Relaxed structures from a DFT study of interstitial C inside the layer in free-standing monolayer 2H-MoTe2

They can include metastable forms and reference structures, such as a clean host or a free molecule. Learned potentials proposed many of the starting structures, and made any amorphous part.

A slab (CMo36Te72), relaxed in rev-vdW-DF2:
109
Lattice="21.2289 0 0 -10.6145 18.3848 0 0 0 20" pbc="T T F"
Te -1.77 5.145 8.129
Te -8.813 17.343 8.132
Te 5.273 17.343 8.132
Te 3.546 2.031 8.193
Te 7.079 2.042 8.185
Te 10.61 2.043 8.185
Te 14.142 2.031 8.192
Te 0.033 2.061 8.206
Te 17.655 2.062 8.205
Te 1.763 5.12 8.192
Te 5.304 5.105 8.193
Te 8.845 5.108 8.188
Te 12.385 5.106 8.193
Te 15.926 5.121 8.191
Te -3.539 8.179 8.193
Te 0.001 8.179 8.193
Te 3.54 8.175 8.186
Te 7.076 8.171 8.189
Te 10.613 8.171 8.188
Te 14.15 8.176 8.186
Te -5.305 11.238 8.187
Te -1.769 11.241 8.185
Te 1.767 11.237 8.187
Te 5.305 11.232 8.187
Te 8.845 11.238 8.196
Te 12.385 11.233 8.187
Te -7.071 14.295 8.196
Te -3.535 14.298 8.185
Te -0.004 14.298 8.185
Te 3.532 14.295 8.196
Te 7.061 14.296 8.195
Te 10.628 14.297 8.195
Te 8.844 17.322 8.209
Te -5.301 17.361 8.195
Te -1.77 17.361 8.188
Te 1.762 17.36 8.194
Mo 7.083 0.004 9.999
Mo 10.607 0.004 9.998
C 19.458 1.022 10.001
Mo 1.799 3.083 10
Mo 5.314 3.056 9.998
Mo 8.844 3.065 9.998
Mo 12.375 3.057 9.998
Mo 15.888 3.084 9.999
Mo -1.771 3.187 10
Mo -3.512 6.128 9.998
Mo -0.028 6.128 9.998
Mo 3.534 6.137 9.998
Mo 7.076 6.129 9.998
Mo 10.613 6.129 9.998
Mo 14.155 6.139 9.998
Mo -1.769 9.205 9.997
Mo 1.775 9.197 9.998
Mo 5.308 9.192 9.999
Mo 8.845 9.19 10
Mo 12.382 9.192 9.999
Mo 15.915 9.198 9.998
Mo 3.537 12.248 10
Mo 14.154 12.248 10
Mo -3.536 12.259 9.998
Mo -0.002 12.258 9.998
Mo 7.065 12.254 10.002
Mo 10.624 12.255 10.001
Mo -8.834 15.344 10.002
Mo -5.297 15.315 10
Mo -1.769 15.318 9.999
Mo 1.758 15.315 10
Mo 5.294 15.344 10.002
Mo 8.845 15.283 10.003
Mo -10.509 18.323 10.002
Mo 6.968 18.324 10.002
Mo -7.091 18.361 10
Mo 3.551 18.362 10
Te 3.548 2.032 11.806
Te 7.08 2.043 11.811
Te 10.609 2.043 11.811
Te 14.141 2.032 11.806
Te 0.033 2.063 11.796
Te 17.654 2.065 11.795
Te 1.763 5.122 11.806
Te 5.304 5.106 11.803
Te 8.845 5.107 11.808
Te 12.385 5.106 11.803
Te 15.926 5.123 11.805
Te -3.539 8.18 11.802
Te 0 8.179 11.803
Te 3.539 8.174 11.811
Te 7.076 8.17 11.809
Te 10.614 8.17 11.809
Te 14.151 8.175 11.81
Te -5.304 11.237 11.81
Te -1.769 11.24 11.811
Te 1.766 11.236 11.81
Te 5.304 11.23 11.813
Te 8.845 11.236 11.805
Te 12.386 11.231 11.813
Te -7.069 14.294 11.805
Te -3.534 14.297 11.812
Te -0.004 14.297 11.812
Te 3.53 14.294 11.805
Te 7.06 14.295 11.81
Te 10.629 14.296 11.81
Te 8.844 17.323 11.798
Te -5.3 17.361 11.804
Te -1.77 17.361 11.809
Te 1.76 17.361 11.804
Te -1.77 5.147 11.868
Te -8.812 17.344 11.871
Te 5.271 17.344 11.871

A slab (CMo36Te72, charge -1, net moment 1 μB), relaxed in rev-vdW-DF2:
109
Lattice="21.2289 0 0 -10.6145 18.3848 0 0 0 20" pbc="T T F"
Te -0.195 2.095 7.937
Te -5.224 17.325 8.096
Te 7.101 2.021 8.165
Te 10.621 2.039 8.178
Te 14.131 2.035 8.196
Te 17.631 2.046 8.203
Te -1.79 5.117 8.208
Te 5.336 5.122 8.155
Te 8.85 5.099 8.208
Te 12.379 5.11 8.192
Te 15.898 5.117 8.172
Te -3.535 8.175 8.204
Te 0.007 8.169 8.16
Te 3.542 8.171 8.174
Te 7.076 8.182 8.2
Te 10.612 8.178 8.185
Te 14.149 8.179 8.195
Te -5.303 11.237 8.182
Te -1.758 11.226 8.19
Te 1.775 11.219 8.205
Te 5.31 11.237 8.179
Te 8.846 11.248 8.201
Te 12.387 11.249 8.199
Te -7.051 14.316 8.2
Te -3.512 14.28 8.196
Te 0.014 14.286 8.178
Te 3.54 14.294 8.198
Te 7.064 14.301 8.181
Te 10.612 14.309 8.166
Te -8.862 17.364 8.232
Te -1.745 17.356 8.209
Te 1.772 17.351 8.186
Te 5.284 17.353 8.165
Te 8.843 17.378 8.244
Te 3.558 2.09 8.29
Te 1.78 5.027 8.3
Mo 10.643 0.009 10
Mo 17.606 0 10
Mo -0.059 0.296 10
C 1.964 0.867 10
Mo 1.367 2.816 10
Mo 8.857 3.023 10
Mo 19.456 3.027 10
Mo 5.456 3.137 10
Mo 12.366 3.062 10
Mo 15.876 3.097 10
Mo 7.072 6.133 10
Mo 10.623 6.141 10
Mo 14.15 6.13 10
Mo 17.645 6.12 10
Mo -0.045 6.185 10
Mo 3.65 6.17 10
Mo -5.311 9.208 10
Mo -1.738 9.189 10
Mo 1.762 9.158 10
Mo 5.291 9.216 10
Mo 8.854 9.2 10
Mo 12.377 9.197 10
Mo -3.533 12.236 10
Mo 3.554 12.249 10
Mo -7.054 12.265 10
Mo 0.003 12.26 10
Mo 7.058 12.267 10
Mo 10.619 12.285 10
Mo -1.739 15.296 10
Mo 1.762 15.312 10
Mo 5.308 15.336 10
Mo 8.841 15.256 10
Mo 12.372 15.275 10
Mo -5.259 15.351 10
Mo -6.866 18.246 10
Mo -3.549 18.366 10
Mo 3.536 18.361 10
Te 3.558 2.09 11.71
Te 1.78 5.027 11.7
Te 7.102 2.021 11.835
Te 10.621 2.039 11.822
Te 14.131 2.035 11.803
Te 17.631 2.046 11.797
Te -1.79 5.117 11.792
Te 5.336 5.122 11.845
Te 8.85 5.099 11.792
Te 12.379 5.11 11.808
Te 15.898 5.117 11.828
Te -3.535 8.175 11.796
Te 0.007 8.169 11.84
Te 3.542 8.171 11.825
Te 7.076 8.182 11.8
Te 10.612 8.178 11.815
Te 14.149 8.179 11.805
Te -5.303 11.237 11.818
Te -1.758 11.226 11.81
Te 1.775 11.219 11.795
Te 5.31 11.237 11.82
Te 8.846 11.248 11.799
Te 12.387 11.249 11.801
Te -7.051 14.316 11.8
Te -3.512 14.28 11.804
Te 0.014 14.286 11.822
Te 3.54 14.294 11.802
Te 7.064 14.301 11.819
Te 10.612 14.309 11.834
Te -8.862 17.364 11.768
Te -1.745 17.356 11.791
Te 1.772 17.351 11.814
Te 5.284 17.353 11.835
Te 8.843 17.378 11.756
Te -5.224 17.325 11.905
Te -0.195 2.095 12.063

A slab (CMo36Te72, charge -2), relaxed in rev-vdW-DF2:
109
Lattice="21.2289 0 0 -10.6145 18.3848 0 0 0 20" pbc="T T F"
Te -0.182 2.148 7.909
Te -5.253 17.332 8.104
Te 7.093 2.019 8.17
Te 10.621 2.037 8.18
Te 14.146 2.031 8.201
Te 17.657 2.04 8.21
Te -1.784 5.138 8.209
Te 5.332 5.125 8.158
Te 8.848 5.097 8.207
Te 12.383 5.104 8.195
Te 15.908 5.115 8.172
Te -3.531 8.183 8.202
Te 0.005 8.191 8.156
Te 3.537 8.186 8.17
Te 7.069 8.18 8.202
Te 10.611 8.173 8.187
Te 14.154 8.173 8.195
Te -5.299 11.233 8.18
Te -1.759 11.237 8.188
Te 1.771 11.23 8.204
Te 5.302 11.238 8.177
Te 8.834 11.236 8.202
Te 12.393 11.237 8.207
Te -7.048 14.296 8.169
Te -3.527 14.289 8.205
Te 0.008 14.294 8.177
Te 3.543 14.3 8.204
Te 7.063 14.292 8.17
Te 10.611 14.268 8.158
Te 5.293 17.349 8.156
Te -1.754 17.358 8.205
Te 1.772 17.354 8.188
Te 3.547 2.11 8.277
Te 1.783 5.07 8.29
Te -8.899 17.322 8.278
Te 8.884 17.37 8.29
Mo 10.636 0.007 10
Mo -0.032 0.416 10
C 1.939 0.923 10.001
Mo 1.393 2.884 10
Mo 8.855 3.024 10
Mo -1.754 3.056 10
Mo 5.445 3.139 10
Mo 12.372 3.055 10
Mo 15.893 3.098 10
Mo 7.074 6.131 10
Mo 10.623 6.134 10
Mo 14.158 6.125 10
Mo 17.648 6.136 10
Mo -0.04 6.216 10
Mo 3.65 6.196 10
Mo -5.305 9.207 10
Mo -1.738 9.204 10
Mo 1.759 9.172 10
Mo 5.281 9.22 10
Mo 8.848 9.191 10
Mo 12.382 9.182 10
Mo -3.534 12.234 10
Mo 3.55 12.25 10
Mo -7.037 12.269 10
Mo -0.002 12.269 10
Mo 7.04 12.265 10
Mo 10.61 12.257 10
Mo 8.843 15.19 10
Mo 12.388 15.164 10
Mo -5.293 15.347 10
Mo -1.743 15.306 10
Mo 1.757 15.316 10
Mo 5.32 15.339 10
Mo -6.888 18.276 10
Mo -3.554 18.358 10
Mo 3.544 18.352 10
Mo 6.981 18.375 10
Te 3.547 2.11 11.723
Te 1.783 5.07 11.709
Te -8.899 17.322 11.722
Te 8.884 17.37 11.709
Te 7.093 2.019 11.83
Te 10.621 2.037 11.819
Te 14.146 2.031 11.798
Te 17.657 2.04 11.79
Te -1.784 5.138 11.79
Te 5.332 5.125 11.841
Te 8.848 5.097 11.793
Te 12.383 5.104 11.804
Te 15.908 5.115 11.827
Te -3.531 8.183 11.798
Te 0.005 8.191 11.844
Te 3.537 8.186 11.83
Te 7.069 8.18 11.797
Te 10.611 8.173 11.813
Te 14.155 8.173 11.804
Te -5.299 11.233 11.819
Te -1.759 11.238 11.812
Te 1.771 11.23 11.795
Te 5.302 11.238 11.823
Te 8.834 11.236 11.798
Te 12.393 11.237 11.792
Te -7.048 14.296 11.83
Te -3.526 14.289 11.794
Te 0.008 14.294 11.822
Te 3.543 14.3 11.796
Te 7.063 14.292 11.83
Te 10.611 14.268 11.842
Te 5.293 17.349 11.844
Te -1.754 17.358 11.794
Te 1.772 17.354 11.811
Te -5.253 17.332 11.896
Te -0.182 2.148 12.091
